Relaxed point defects in Mg3Al14O24 (Cm)

Each is one defect in a periodic cell, named by the atoms that it adds and removes. Nearby atoms may have rearranged, and its site needn't be the most stable one. Unless it was free, the lattice is the bulk crystal's, which may come from another functional.

O in place of one Al atom (Al27Mg6O49, charge -1), loosely relaxed in r2SCAN:
82
Lattice="-9.2863 -2.8395 -0.0035 3.3432 -5.6791 -7.2884 -3.3432 -5.6791 7.2884" pbc="T T T"
O -3.739 -6.949 -5.179
O 0.889 -5.684 -5.094
Al -0.868 -8.507 -4.853
Al -7.121 -9.974 -4.56
Al -7.173 -7.13 -4.537
Al -2.536 -5.687 -4.511
Mg -4.157 -8.616 -4.187
O -5.962 -5.686 -3.983
O -6.075 -8.527 -3.925
O -1.262 -6.991 -3.919
O -1.26 -4.381 -3.921
Al 0.015 -5.695 -3.348
O 1.306 -6.94 -2.876
O 1.297 -4.426 -2.866
O -3.084 -8.532 -2.655
O -3.285 -5.687 -2.727
Al -5.077 -5.682 -2.392
Al -6.684 -8.536 -2.155
Al -2.148 -9.944 -2.052
Al -2.132 -7.168 -2.021
Al -2.158 -4.198 -2.034
Mg -8.259 -11.371 -1.787
Mg -8.369 -5.667 -1.803
O -0.936 -5.685 -1.763
O -5 -11.356 -1.711
O -5.608 -7.126 -1.533
O -5.598 -4.238 -1.533
O -5.735 -10.092 -1.367
O -0.922 -8.525 -1.406
O -0.976 -2.832 -1.444
O -7.331 -8.555 -0.369
O -7.314 -2.804 -0.377
O -2.709 -9.959 -0.269
O -2.702 -7.089 -0.257
O -2.738 -4.271 -0.288
O -2.747 -1.404 -0.297
O -7.418 -5.675 -0.131
Mg -9.267 -14.173 -0.019
O -7.487 -11.365 -0.002
Mg -0.006 -5.706 -0.025
Al -1.689 -8.538 0.319
Al -6.197 -7.123 0.257
Al -6.192 -4.232 0.254
Al -1.704 -2.822 0.294
Al -6.261 -12.796 0.399
Al -6.266 -9.928 0.4
Al -3.316 -11.365 0.559
Al -3.246 -5.673 0.604
O -5.02 -5.68 0.864
O -5.078 -11.361 0.999
O -5.173 -8.544 0.985
O -9.704 -6.948 0.997
O -9.705 -4.399 1.004
O -5.176 -2.818 0.98
O -9.7 -12.619 1.109
O -9.698 -10.115 1.102
Al -8.373 -5.673 1.519
Al -8.389 -11.368 1.58
O -7.022 -6.924 1.97
O -7.023 -4.425 1.974
O -7.081 -10.105 2.105
O -2.446 -2.823 2.1
O -2.415 -8.536 2.162
O -2.393 -5.673 2.191
Al -4.216 -8.532 2.45
Al -10.444 -7.065 2.731
Al -5.844 -5.675 2.717
Al -10.494 -9.917 2.753
Mg -7.494 -8.429 3.067
O -9.358 -5.674 3.102
O -4.512 -6.992 3.289
O -4.516 -4.358 3.292
O -9.392 -8.515 3.356
Al -3.304 -5.665 3.932
O -11.299 -9.778 4.409
O -11.288 -7.258 4.399
O -6.351 -5.675 4.442
O -6.444 -8.511 4.6
Al -10.01 -8.506 5.125
Al -5.516 -7.098 5.226
O -4.179 -5.674 5.539
O -9.064 -6.938 5.922

O in place of one Al atom (Al27Mg6O49, charge -3), loosely relaxed in r2SCAN:
82
Lattice="-9.2863 -2.8395 -0.0035 3.3432 -5.6791 -7.2884 -3.3432 -5.6791 7.2884" pbc="T T T"
O -6.014 -7.397 -5.671
O -3.586 -6.893 -5.227
O 0.789 -5.875 -5.034
Al -0.892 -8.488 -4.779
Al -2.467 -5.638 -4.557
Al -7.166 -9.85 -4.476
Mg -4.227 -8.462 -4.31
O -5.771 -5.457 -3.962
O -1.294 -6.971 -3.878
O -1.234 -4.342 -3.898
O -5.959 -8.793 -3.737
Al 0.103 -5.661 -3.305
O 1.26 -7.044 -2.799
O -3.183 -8.503 -2.717
O -3.28 -5.643 -2.73
O -8.015 -7.363 -2.613
Al -5.127 -11.301 -2.389
Al -5.076 -5.658 -2.385
Al -6.643 -8.486 -2.12
Al -2.203 -7.116 -2.087
Al -2.226 -9.857 -2.024
Al -2.15 -4.216 -2.014
Mg -8.342 -5.728 -1.786
Mg -8.426 -11.415 -1.657
O -0.978 -5.673 -1.736
O -1.075 -8.452 -1.519
O -5.589 -7.052 -1.457
O -5.603 -4.256 -1.458
O -5.601 -9.941 -1.418
O -0.984 -2.825 -1.384
O -2.8 -9.936 -0.261
O -7.329 -8.519 -0.268
O -2.777 -7.031 -0.304
O -7.33 -2.836 -0.321
O -2.735 -1.396 -0.252
O -2.751 -4.26 -0.247
O -7.448 -5.668 -0.063
O -7.369 -11.335 -0.037
Mg 0.014 -5.7 -0.029
Mg -9.283 -2.943 0
Al -6.179 -12.77 0.3
Al -6.196 -9.901 0.312
O -0.329 -9.582 0.257
Al -1.812 -8.46 0.335
Al -6.21 -7.126 0.288
Al -6.208 -4.222 0.299
Al -1.73 -2.845 0.371
Al -3.277 -5.665 0.642
Al -3.24 -11.35 0.671
O -5.006 -11.337 0.94
O -5.158 -8.488 1.01
O -5.052 -5.667 0.952
O -5.146 -2.836 1.007
O -9.703 -10.114 1.098
O -9.714 -6.97 1.094
O -9.731 -4.488 1.113
Al -8.384 -5.701 1.549
Al -8.363 -11.415 1.61
O -6.996 -10.087 2.048
O -7.06 -4.429 2.035
O -2.498 -8.35 2.072
O -7.061 -6.926 2.062
O -2.466 -5.656 2.248
O -2.448 -2.905 2.183
Al -4.203 -8.5 2.467
Al -5.885 -5.668 2.744
Al -10.484 -10.042 2.795
Al -10.522 -7.12 2.789
Mg -7.532 -8.546 3.063
O -9.301 -5.757 3.295
O -9.444 -8.503 3.393
O -4.632 -6.974 3.387
O -4.626 -4.372 3.379
Al -3.336 -5.686 3.982
O -2.053 -6.955 4.461
O -6.664 -5.665 4.549
O -2.063 -4.435 4.483
O -6.471 -8.519 4.632
Al -9.982 -8.513 5.194
Al -5.533 -7.137 5.278
O -4.325 -5.693 5.537
O -8.951 -7.071 5.792

O in place of one Al atom (Al27Mg6O49, charge -5), loosely relaxed in r2SCAN:
82
Lattice="-9.2863 -2.8395 -0.0035 3.3432 -5.6791 -7.2884 -3.3432 -5.6791 7.2884" pbc="T T T"
O -3.607 -6.982 -5.274
O 0.842 -5.8 -5.042
Al -7.096 -9.749 -4.564
Al -2.412 -5.74 -4.564
Mg -4.084 -8.539 -4.238
O -5.715 -5.578 -3.997
O -1.225 -7.102 -3.923
O -1.214 -4.378 -3.903
O -5.897 -8.699 -3.81
Al 0.137 -5.664 -3.344
O -7.918 -9.848 -2.819
O -3.23 -5.746 -2.753
O -3.166 -8.532 -2.596
O -7.99 -7.379 -2.578
Al -5.114 -11.355 -2.387
Al -5.023 -5.737 -2.403
Al -6.612 -8.51 -2.152
Al -2.135 -4.284 -2.052
Al -2.163 -9.928 -2.049
Al -2.117 -7.201 -2.015
Mg -8.355 -5.758 -1.752
O -0.913 -5.749 -1.769
Mg -8.34 -11.398 -1.725
O -0.959 -8.566 -1.457
O -5.556 -7.11 -1.457
O -5.572 -4.321 -1.508
O -5.567 -9.969 -1.445
O -0.986 -2.881 -1.415
O -2.688 -10.047 -0.308
O -7.3 -8.569 -0.253
O -2.646 -7.113 -0.257
O -2.682 -4.371 -0.295
O -7.264 -2.901 -0.345
O -2.723 -1.441 -0.283
O -7.317 -11.375 -0.09
O -7.411 -5.722 -0.078
Mg 0.009 -5.731 -0.018
Al -6.138 -12.851 0.276
Al -6.141 -9.937 0.311
Al -6.17 -7.176 0.295
Al -6.148 -4.295 0.277
Al -1.705 -2.864 0.334
Al -1.608 -8.688 0.382
Al -3.188 -11.392 0.67
O -9.458 -12.615 0.779
Al -3.211 -5.755 0.778
O -4.971 -11.407 0.914
O -5.068 -5.74 0.943
O -5.09 -8.529 1.004
O -9.6 -4.419 1.033
O -5.084 -2.916 0.982
O -9.659 -10.153 1.102
O -9.704 -6.946 1.072
Al -8.325 -11.453 1.536
Al -8.358 -5.703 1.515
O -6.953 -10.167 2.032
O -7.097 -6.987 2.047
O -7.043 -4.478 2.03
O -2.286 -8.923 2.089
O -2.257 -2.564 2.142
O -2.931 -4.628 2.179
O -2.9 -6.791 2.258
Al -3.979 -8.41 2.394
Al -4.025 -3.055 2.426
Al -10.542 -10.314 2.779
Al -10.54 -7.012 2.781
Al -5.93 -5.747 2.772
Mg -7.555 -8.625 3.047
O -9.537 -8.537 3.291
O -9.243 -5.743 3.284
O -4.822 -7.083 3.487
O -4.813 -4.408 3.49
Al -3.35 -5.755 3.823
O -11.296 -9.865 4.497
O -11.336 -7.313 4.481
O -6.698 -5.731 4.578
O -6.548 -8.62 4.668
Al -9.993 -8.59 5.135
Al -5.544 -7.211 5.232
O -4.271 -5.757 5.496
O -8.945 -7.137 5.752
Mg -12.564 -8.563 7.19

O in place of one Al atom (Al27Mg6O49, charge -2, atomic moments summing to 0.9 μB), loosely relaxed in r2SCAN:
82
Lattice="-9.2863 -2.8395 -0.0035 3.3432 -5.6791 -7.2884 -3.3432 -5.6791 7.2884" pbc="T T T"
O -5.725 -7.305 -5.868
O -3.579 -6.877 -5.194
O 0.782 -5.863 -5.049
Al -0.879 -8.483 -4.795
Al -7.177 -9.861 -4.499
Al -2.438 -5.638 -4.54
Mg -4.17 -8.475 -4.269
O -5.767 -5.482 -3.964
O -1.265 -6.978 -3.863
O -1.233 -4.339 -3.893
O -5.968 -8.731 -3.805
Al 0.11 -5.636 -3.316
O 1.281 -7.01 -2.828
O -3.119 -8.487 -2.698
O -3.26 -5.641 -2.727
O -8.003 -7.342 -2.643
Al -5.117 -11.317 -2.395
Al -5.056 -5.659 -2.378
Al -6.658 -8.463 -2.139
Al -2.152 -7.112 -2.058
Al -2.219 -9.87 -2.015
Al -2.145 -4.211 -2.01
Mg -8.333 -5.729 -1.791
Mg -8.386 -11.372 -1.726
O -0.953 -5.677 -1.729
O -5.644 -9.949 -1.46
O -5.589 -7.058 -1.468
O -5.59 -4.252 -1.466
O -1.032 -8.527 -1.373
O -0.971 -2.808 -1.391
O -2.932 -9.899 -0.316
O -7.341 -8.524 -0.276
O -2.77 -7.009 -0.302
O -2.745 -4.249 -0.25
O -7.321 -2.836 -0.341
O -2.725 -1.378 -0.265
O -7.44 -5.657 -0.069
Mg -9.242 -3.053 -0.095
O -7.453 -11.369 -0.025
Mg 0 -5.729 -0.004
Al -6.188 -12.773 0.302
Al -6.187 -9.888 0.29
Al -6.214 -7.122 0.281
Al -6.194 -4.222 0.293
Al -1.909 -8.46 0.364
Al -1.726 -2.838 0.355
Al -3.252 -11.336 0.646
Al -3.282 -5.645 0.641
O -0.964 -10.094 0.757
O -5.032 -11.333 0.927
O -5.165 -8.481 1.003
O -5.05 -5.657 0.95
O -5.15 -2.822 1.004
O -9.711 -10.238 1.079
O -9.704 -6.967 1.09
O -9.721 -4.482 1.111
Al -8.372 -5.696 1.543
Al -8.272 -11.288 1.676
O -7.052 -4.416 2.034
O -6.973 -10.055 2.052
O -2.541 -8.325 2.099
O -7.051 -6.911 2.056
O -2.453 -5.65 2.237
O -2.431 -2.889 2.175
Al -4.238 -8.483 2.48
Al -5.877 -5.651 2.743
Al -10.499 -10.062 2.804
Al -10.509 -7.124 2.774
Mg -7.515 -8.507 3.071
O -9.297 -5.74 3.289
O -9.431 -8.519 3.369
O -4.639 -6.958 3.397
O -4.611 -4.353 3.375
Al -3.331 -5.671 3.964
O -11.334 -7.267 4.463
O -2.049 -6.944 4.464
O -6.663 -5.659 4.539
O -6.458 -8.511 4.628
Al -9.967 -8.516 5.179
Al -5.524 -7.126 5.266
O -4.31 -5.664 5.534
O -8.957 -7.065 5.794

O in place of one Al atom (Al27Mg6O49, charge -4, atomic moments summing to 0.9 μB), loosely relaxed in r2SCAN:
82
Lattice="-9.2863 -2.8395 -0.0035 3.3432 -5.6791 -7.2884 -3.3432 -5.6791 7.2884" pbc="T T T"
O -3.618 -6.987 -5.273
O 0.835 -5.789 -5.052
Al -7.122 -9.774 -4.557
Al -2.436 -5.737 -4.57
Mg -4.109 -8.543 -4.243
O -5.708 -5.585 -3.992
O -1.24 -7.085 -3.921
O -1.223 -4.374 -3.913
O -5.917 -8.714 -3.819
Al 0.136 -5.654 -3.34
O -7.94 -9.843 -2.837
O -3.228 -5.731 -2.759
O -3.157 -8.536 -2.622
O -7.987 -7.362 -2.602
Al -5.102 -11.36 -2.386
Al -5.017 -5.738 -2.397
Al -6.612 -8.504 -2.16
Al -2.109 -7.198 -2.052
Al -2.168 -9.921 -2.041
Al -2.136 -4.278 -2.044
Mg -8.343 -5.743 -1.761
O -0.915 -5.735 -1.776
Mg -8.331 -11.383 -1.732
O -5.578 -9.977 -1.452
O -0.951 -8.565 -1.469
O -5.553 -7.112 -1.46
O -5.579 -4.321 -1.506
O -0.978 -2.877 -1.412
O -2.7 -10.026 -0.294
O -7.306 -8.568 -0.267
O -2.647 -7.125 -0.309
O -2.691 -4.361 -0.287
O -7.276 -2.9 -0.334
O -2.722 -1.445 -0.277
O -7.334 -11.389 -0.088
O -7.414 -5.72 -0.075
Mg -9.235 -2.875 -0.051
Mg -9.271 -8.562 -0.032
Al -6.142 -12.851 0.279
Al -6.16 -9.944 0.298
Al -1.606 -8.65 0.347
Al -6.178 -7.177 0.287
Al -6.154 -4.297 0.281
Al -1.702 -2.87 0.337
Al -3.204 -11.394 0.654
Al -3.215 -5.775 0.702
O -9.513 -12.607 0.826
O -4.983 -11.409 0.914
O -5.052 -5.744 0.938
O -5.109 -8.537 1.005
O -5.088 -2.921 0.99
O -9.655 -10.148 1.095
O -9.7 -6.956 1.079
O -9.634 -4.438 1.054
Al -8.331 -11.462 1.534
Al -8.357 -5.709 1.523
O -6.964 -10.165 2.024
O -7.037 -4.479 2.03
O -2.342 -8.828 2.115
O -7.075 -6.984 2.051
O -2.807 -6.871 2.142
O -2.852 -4.82 2.224
O -2.309 -2.647 2.157
Al -4.093 -8.473 2.44
Al -4.086 -3.004 2.456
Al -10.444 -10.233 2.807
Al -10.514 -7.036 2.793
Al -5.909 -5.733 2.765
Mg -7.542 -8.619 3.041
O -9.517 -8.557 3.302
O -9.244 -5.757 3.288
O -4.745 -7.048 3.477
O -4.77 -4.394 3.488
Al -3.337 -5.723 3.906
O -11.306 -9.837 4.47
O -11.31 -7.301 4.501
O -6.514 -8.601 4.644
O -6.676 -5.728 4.572
Al -9.984 -8.576 5.162
Al -5.531 -7.2 5.245
O -4.272 -5.745 5.529
O -8.927 -7.141 5.762

Mg in place of one O atom (Al28Mg7O47, charge +2), loosely relaxed in r2SCAN:
82
Lattice="-9.2863 -2.8395 -0.0035 3.3432 -5.6791 -7.2884 -3.3432 -5.6791 7.2884" pbc="T T T"
O -3.686 -6.929 -5.271
O 0.928 -5.671 -5.086
Al -2.507 -5.67 -4.598
Al -7.119 -9.927 -4.547
Al -7.122 -7.113 -4.547
Mg -4.05 -8.521 -4.177
O -5.928 -5.688 -4.031
O -1.238 -4.382 -3.965
O -6.025 -8.514 -3.925
O -1.259 -7.006 -3.929
Al 0.039 -5.661 -3.353
O -7.954 -9.772 -2.872
O -7.949 -7.247 -2.871
O -3.264 -5.686 -2.778
Al -5.056 -5.668 -2.436
Al -6.713 -8.514 -2.159
Al -2.061 -9.92 -2.117
Al -2.067 -7.128 -2.122
Al -2.157 -4.205 -2.035
Mg -8.323 -11.382 -1.828
Mg -8.357 -5.658 -1.806
O -0.918 -5.679 -1.773
O -5.522 -9.893 -1.503
O -0.963 -8.52 -1.458
O -5.518 -7.142 -1.507
O -5.594 -4.289 -1.532
O -0.962 -2.841 -1.421
Mg -4.143 -8.518 -0.942
O -7.338 -8.515 -0.37
O -7.317 -2.842 -0.373
O -2.785 -9.894 -0.318
O -2.784 -7.144 -0.318
O -2.699 -4.295 -0.275
O -2.706 -1.39 -0.273
O -7.427 -11.358 -0.121
O -7.422 -5.678 -0.118
Mg 0 -5.65 -0.013
Mg -9.239 -2.866 -0.021
Al -6.18 -12.819 0.247
Al -6.182 -4.224 0.248
Al -6.277 -9.944 0.285
Al -1.609 -8.52 0.327
Al -6.277 -7.089 0.288
Al -1.688 -2.838 0.321
Al -3.257 -11.363 0.602
Al -3.265 -5.676 0.597
O -5.031 -11.342 0.895
O -5.096 -8.518 0.878
O -5.034 -5.695 0.893
O -9.696 -12.62 1.05
O -5.133 -2.841 0.954
O -9.694 -10.107 1.053
O -9.682 -6.92 1.084
O -9.684 -4.424 1.078
Al -8.34 -11.376 1.5
Al -8.349 -5.66 1.505
O -7.039 -10.096 2.004
O -7.034 -6.939 2.008
O -7.025 -4.43 2.022
O -2.409 -8.524 2.13
O -2.427 -5.689 2.185
O -2.402 -2.836 2.157
Al -4.19 -2.841 2.414
Al -4.211 -8.516 2.451
Al -10.48 -9.926 2.745
Al -10.476 -7.111 2.746
Al -5.849 -5.687 2.695
Mg -7.495 -8.516 3.045
O -9.396 -8.524 3.338
O -4.586 -6.978 3.327
O -9.272 -5.669 3.285
O -4.606 -4.351 3.361
Al -3.294 -5.7 3.943
O -11.303 -9.789 4.398
O -2.023 -4.431 4.4
O -6.605 -5.673 4.52
O -6.44 -8.519 4.592
Al -8.394 -5.691 4.862
Al -9.959 -8.523 5.15
Al -5.497 -7.153 5.254
O -4.258 -5.683 5.525
O -8.943 -7.072 5.758

Mg in place of one O atom (Al28Mg7O47, charge +4), loosely relaxed in r2SCAN:
82
Lattice="-9.2863 -2.8395 -0.0035 3.3432 -5.6791 -7.2884 -3.3432 -5.6791 7.2884" pbc="T T T"
O -3.676 -6.891 -5.297
O 0.906 -5.661 -5.084
Mg -4.421 -8.53 -4.839
Al -0.867 -8.521 -4.839
Al -7.144 -7.094 -4.551
Al -2.511 -5.666 -4.587
Al -7.149 -9.945 -4.526
O -5.915 -5.691 -4.06
O -6.063 -8.508 -3.922
O -1.302 -7.02 -3.852
O -1.251 -4.386 -3.929
Al 0.069 -5.619 -3.351
O -7.969 -9.76 -2.856
O -7.929 -7.221 -2.876
O -3.241 -5.755 -2.745
Al -5.055 -5.683 -2.446
Al -6.703 -8.503 -2.153
Al -1.936 -10.118 -2.047
Al -1.929 -6.917 -2.03
Al -2.135 -4.163 -2.018
Mg -8.359 -11.379 -1.847
Mg -8.348 -5.656 -1.795
O -0.829 -5.588 -1.724
O -1.131 -8.523 -1.581
O -5.472 -9.862 -1.502
O -5.464 -7.171 -1.514
O -5.582 -4.298 -1.541
O -0.954 -2.831 -1.402
Mg -4.201 -8.518 -0.765
O -2.792 -9.895 -0.38
O -7.309 -8.508 -0.365
O -2.797 -7.148 -0.384
O -2.699 -4.294 -0.278
O -7.306 -2.851 -0.326
O -2.677 -1.375 -0.267
O -7.436 -11.343 -0.149
O -7.412 -5.69 -0.114
Mg -9.238 -2.917 -0.064
Mg -9.225 -8.448 0.038
Al -6.147 -12.808 0.225
Al -6.139 -4.246 0.231
Al -6.29 -9.946 0.295
Al -1.629 -8.527 0.33
Al -6.282 -7.085 0.31
Al -1.692 -2.841 0.34
Al -3.269 -11.371 0.606
Al -3.267 -5.666 0.595
O -5.033 -11.334 0.901
O -5.114 -8.522 0.937
O -5.024 -5.709 0.903
O -9.687 -12.641 1.016
O -9.713 -10.114 1.005
O -5.132 -2.84 0.976
O -9.695 -6.9 1.1
O -9.644 -4.394 1.126
Al -8.341 -11.344 1.475
Al -8.346 -5.69 1.513
O -7.048 -10.093 2.013
O -7.037 -6.947 2.03
O -6.999 -4.475 2.018
O -2.421 -8.532 2.097
O -2.433 -5.697 2.181
O -2.417 -2.825 2.174
Al -4.219 -8.519 2.491
Al -10.464 -9.925 2.736
Al -5.844 -5.699 2.705
Al -10.475 -7.102 2.764
Mg -7.503 -8.518 3.058
O -9.402 -8.522 3.327
O -9.278 -5.666 3.306
O -4.593 -6.976 3.35
O -4.651 -4.334 3.431
Al -3.258 -5.74 3.917
O -11.279 -9.81 4.386
O -2.037 -4.444 4.412
O -6.449 -8.52 4.6
O -6.587 -5.61 4.557
Al -8.396 -5.681 4.872
Al -9.948 -8.533 5.149
Al -5.484 -7.192 5.264
O -4.185 -5.772 5.528
O -8.933 -7.078 5.755

Mg in place of one O atom (Al28Mg7O47, charge -2), loosely relaxed in r2SCAN:
82
Lattice="-9.2863 -2.8395 -0.0035 3.3432 -5.6791 -7.2884 -3.3432 -5.6791 7.2884" pbc="T T T"
Mg -5.919 -8.545 -7.238
O -3.693 -6.891 -5.334
O 1.179 -5.583 -5.08
O -0.883 -6.547 -4.771
Al -2.527 -5.585 -4.659
Al -1.031 -8.381 -4.643
Al -7.096 -9.912 -4.51
Al -7.018 -7.099 -4.496
Mg -3.907 -8.445 -4.012
O -5.899 -5.696 -4.008
O -1.19 -4.247 -4.045
O -5.955 -8.517 -3.855
Al 0.025 -5.6 -3.455
O -3.409 -4.985 -3.128
O -7.963 -7.235 -2.856
O 1.289 -6.906 -2.88
Al -5.048 -11.383 -2.366
Al -4.83 -5.82 -2.41
Al -2.217 -7.376 -2.301
Al -2.167 -9.937 -2.072
Al -6.758 -8.494 -2.143
Al -2.2 -4.151 -2.058
Mg 0.809 -8.532 -1.894
O -1.032 -5.711 -1.92
Mg -8.327 -5.671 -1.761
O -5.616 -9.884 -1.541
O -5.604 -4.396 -1.494
O -5.693 -7.15 -1.419
O -1.03 -8.59 -1.307
O -0.948 -2.845 -1.33
Mg -4.165 -8.494 -0.956
O -7.466 -8.531 -0.383
O -7.333 -2.894 -0.351
O -7.534 -11.388 -0.221
O -2.667 -4.35 -0.247
O -2.845 -9.976 -0.116
Mg -0.151 -5.676 -0.076
O -2.708 -1.407 -0.116
O -2.844 -7.232 -0.043
O -7.468 -5.694 -0.032
Al -6.207 -12.827 0.243
Al -6.365 -9.956 0.173
Al -6.342 -7.127 0.325
Al -6.174 -4.256 0.301
Al -1.672 -8.577 0.406
Al -1.711 -2.873 0.422
O -5.171 -11.267 0.633
Al -3.294 -5.699 0.661
Al -3.382 -11.46 0.862
O -5.157 -8.506 0.85
O -5.071 -5.715 0.929
O -5.17 -2.869 1.005
O -9.649 -12.607 1.081
O -9.709 -10.102 1.076
O -9.684 -6.956 1.135
O -9.655 -4.457 1.132
Al -8.347 -11.351 1.451
Al -8.347 -5.693 1.59
O -7.083 -10.048 1.829
O -7.051 -6.998 2.079
O -7.039 -4.457 2.111
O -2.351 -8.523 2.211
O -2.39 -5.696 2.23
O -2.393 -2.863 2.234
Al -4.161 -8.461 2.355
Al -10.448 -9.948 2.779
Al -10.493 -7.123 2.801
Al -5.847 -5.731 2.758
Mg -7.431 -8.689 3.181
O -4.54 -7.006 3.298
O -9.275 -5.691 3.339
O -9.376 -8.547 3.387
O -4.567 -4.508 3.351
Al -3.309 -5.722 3.962
O -11.302 -9.804 4.435
O -11.313 -7.306 4.449
O -6.61 -5.77 4.588
O -6.429 -8.354 4.733
Al -9.942 -8.599 5.188
Al -5.499 -7.097 5.438
O -4.267 -5.706 5.587
O -8.955 -7.13 5.761

Mg in place of one O atom (Al28Mg7O47, charge -4), loosely relaxed in r2SCAN:
82
Lattice="-9.2863 -2.8395 -0.0035 3.3432 -5.6791 -7.2884 -3.3432 -5.6791 7.2884" pbc="T T T"
O -3.672 -6.908 -5.244
O 0.995 -5.704 -5.092
Al -1.066 -8.661 -4.602
Al -2.466 -5.608 -4.597
Al -7.141 -9.946 -4.544
Al -7.075 -7.099 -4.549
Mg -4.039 -8.609 -4.25
O -1.137 -4.342 -4.205
O -6.033 -8.522 -3.96
O -1.213 -6.849 -3.984
O -5.801 -5.741 -3.955
Al 0.024 -5.577 -3.426
O -7.939 -7.241 -2.885
O 1.297 -6.914 -2.899
O -3.257 -5.632 -2.739
Al -4.791 -11.202 -2.443
Al -2.416 -9.545 -2.442
Al -5.009 -5.679 -2.364
Al -6.751 -8.546 -2.191
Al -1.93 -7.169 -2.156
O -0.956 -5.483 -1.859
Mg 0.747 -2.795 -1.911
Mg -8.43 -11.361 -1.832
Al -2.276 -4.285 -1.812
O -5.58 -7.17 -1.563
O -5.68 -9.885 -1.486
O -5.546 -4.252 -1.505
O -1.076 -2.932 -1.295
O -0.623 -7.683 -0.989
Mg -4.101 -8.479 -0.897
O -7.483 -8.52 -0.456
O -7.311 -2.801 -0.371
O -7.555 -5.668 -0.269
O -2.74 -1.345 -0.231
O -7.442 -11.386 -0.106
Mg -0.136 -5.839 -0.072
O -2.814 -4.314 -0.082
Al -6.401 -7.105 0.141
Al -6.355 -9.925 0.243
O -2.918 -7.065 0.162
Al -6.214 -4.232 0.228
Al -6.144 -12.792 0.26
Al -1.615 -8.377 0.384
Al -1.775 -2.852 0.428
O -3.122 -9.566 0.545
Al -3.299 -11.292 0.637
O -5.214 -5.765 0.661
O -5.308 -8.496 0.757
O -5.08 -11.364 0.865
O -9.666 -12.608 1.029
Al -3.427 -5.586 1
O -5.175 -2.838 1.016
O -9.719 -6.945 1.08
O -9.714 -4.417 1.053
O -9.537 -10.072 1.288
Al -8.395 -5.69 1.406
Al -8.302 -11.377 1.537
O -7.136 -6.996 1.803
O -7.068 -4.514 1.879
O -7.014 -10.072 2.021
Al -3.973 -8.638 2.015
O -2.413 -2.83 2.227
O -2.136 -5.725 2.284
O -2.164 -8.46 2.368
Al -5.829 -5.863 2.548
O -4.256 -4.801 2.606
Al -10.409 -7.099 2.807
Al -10.309 -9.92 2.873
O -4.429 -7.162 2.96
Mg -7.345 -8.408 3.085
O -9.251 -5.637 3.274
O -9.246 -8.457 3.453
Al -3.249 -5.82 3.856
O -6.639 -6.315 4.139
O -11.29 -7.282 4.447
O -11.146 -9.777 4.471
O -6.453 -8.681 4.7
Al -9.887 -8.444 5.187
Al -5.556 -7.233 5.289
O -4.127 -6.112 5.382
O -8.88 -6.975 5.773
Mg -3.367 -5.696 7.145

Mg in place of one O atom (Al28Mg7O47, charge +3, atomic moments summing to 0.3 μB), loosely relaxed in r2SCAN:
82
Lattice="-9.2863 -2.8395 -0.0035 3.3432 -5.6791 -7.2884 -3.3432 -5.6791 7.2884" pbc="T T T"
O -3.687 -6.92 -5.283
O 0.915 -5.668 -5.089
Al -7.127 -7.106 -4.557
Al -2.512 -5.668 -4.599
Al -7.129 -9.935 -4.545
Mg -4.144 -8.52 -4.342
O -5.921 -5.689 -4.047
O -1.247 -4.385 -3.951
O -6.037 -8.513 -3.933
O -1.289 -7.019 -3.887
Al 0.054 -5.64 -3.356
O -7.961 -9.767 -2.871
O -7.938 -7.235 -2.88
O -3.253 -5.721 -2.764
Al -5.057 -5.672 -2.443
Al -6.711 -8.51 -2.161
Al -1.991 -10.028 -2.071
Al -1.996 -7.016 -2.073
Al -2.149 -4.184 -2.029
Mg -8.341 -11.382 -1.84
Mg -8.354 -5.656 -1.804
O -0.876 -5.637 -1.752
O -5.501 -9.879 -1.508
O -1.038 -8.52 -1.514
O -5.495 -7.154 -1.515
O -5.585 -4.293 -1.536
O -0.96 -2.84 -1.418
Mg -4.171 -8.518 -0.868
O -2.792 -9.894 -0.351
O -7.324 -8.511 -0.371
O -2.791 -7.144 -0.355
O -7.304 -2.847 -0.37
O -2.701 -4.295 -0.279
O -2.703 -1.387 -0.276
O -7.433 -11.352 -0.138
O -7.419 -5.682 -0.119
Mg -9.256 -8.468 0.008
Mg -9.217 -2.887 -0.011
Al -6.172 -12.819 0.236
Al -6.168 -4.229 0.24
Al -6.285 -9.946 0.287
Al -1.621 -8.52 0.329
Al -6.28 -7.085 0.296
Al -1.691 -2.839 0.326
Al -3.264 -11.368 0.599
Al -3.268 -5.67 0.596
O -5.035 -11.341 0.897
O -5.102 -8.519 0.898
O -5.031 -5.697 0.9
O -9.701 -12.621 1.027
O -9.703 -10.108 1.029
O -5.135 -2.841 0.97
O -9.687 -6.913 1.09
O -9.683 -4.426 1.087
Al -8.343 -11.369 1.485
Al -8.351 -5.667 1.505
O -7.045 -10.097 2.005
O -7.037 -6.94 2.016
O -7.023 -4.441 2.02
O -2.419 -8.527 2.112
O -2.435 -5.692 2.185
O -2.411 -2.833 2.165
Al -4.196 -2.842 2.432
Al -4.218 -8.516 2.467
Al -10.474 -9.926 2.737
Al -5.851 -5.69 2.697
Al -10.476 -7.107 2.751
Mg -7.502 -8.516 3.045
O -9.401 -8.524 3.33
O -4.592 -6.975 3.34
O -9.274 -5.668 3.292
O -4.637 -4.336 3.405
Al -3.277 -5.721 3.937
O -11.291 -9.8 4.388
O -2.03 -4.438 4.401
O -6.594 -5.639 4.539
O -6.444 -8.519 4.589
Al -8.396 -5.689 4.866
Al -9.952 -8.528 5.147
Al -5.49 -7.173 5.26
O -4.218 -5.725 5.54
O -8.936 -7.075 5.757
